Relaxed surfaces of Te3Se2Cu4Bi2 (R-3m)

Miller indices refer to the conventional cell with roughly a = 4.2 Å, c = 50.5 Å. A slab's termination, or an adsorbate's site, needn't be the most stable one. Unless it was free, the lattice is the bulk crystal's, which may come from another functional.

A (0001) slab (2 Bi, 4 Cu, 2 Se and 3 Te atoms), relaxed in r2SCAN with the first 5 atoms held:
11
Lattice="4.2261 0 0 -2.113 3.6599 0 0 0 28.8568" pbc="T T F"
Cu 0 0 11.785
Cu 2.113 1.22 13.406
Te 0 0 14.428
Cu 0 2.44 15.451
Cu 0 0 17.071
Te 0 0 7.231
Bi 0 2.44 8.999
Se 2.113 1.22 10.995
Se 0 2.44 17.862
Bi 2.113 1.22 19.858
Te 0 0 21.626
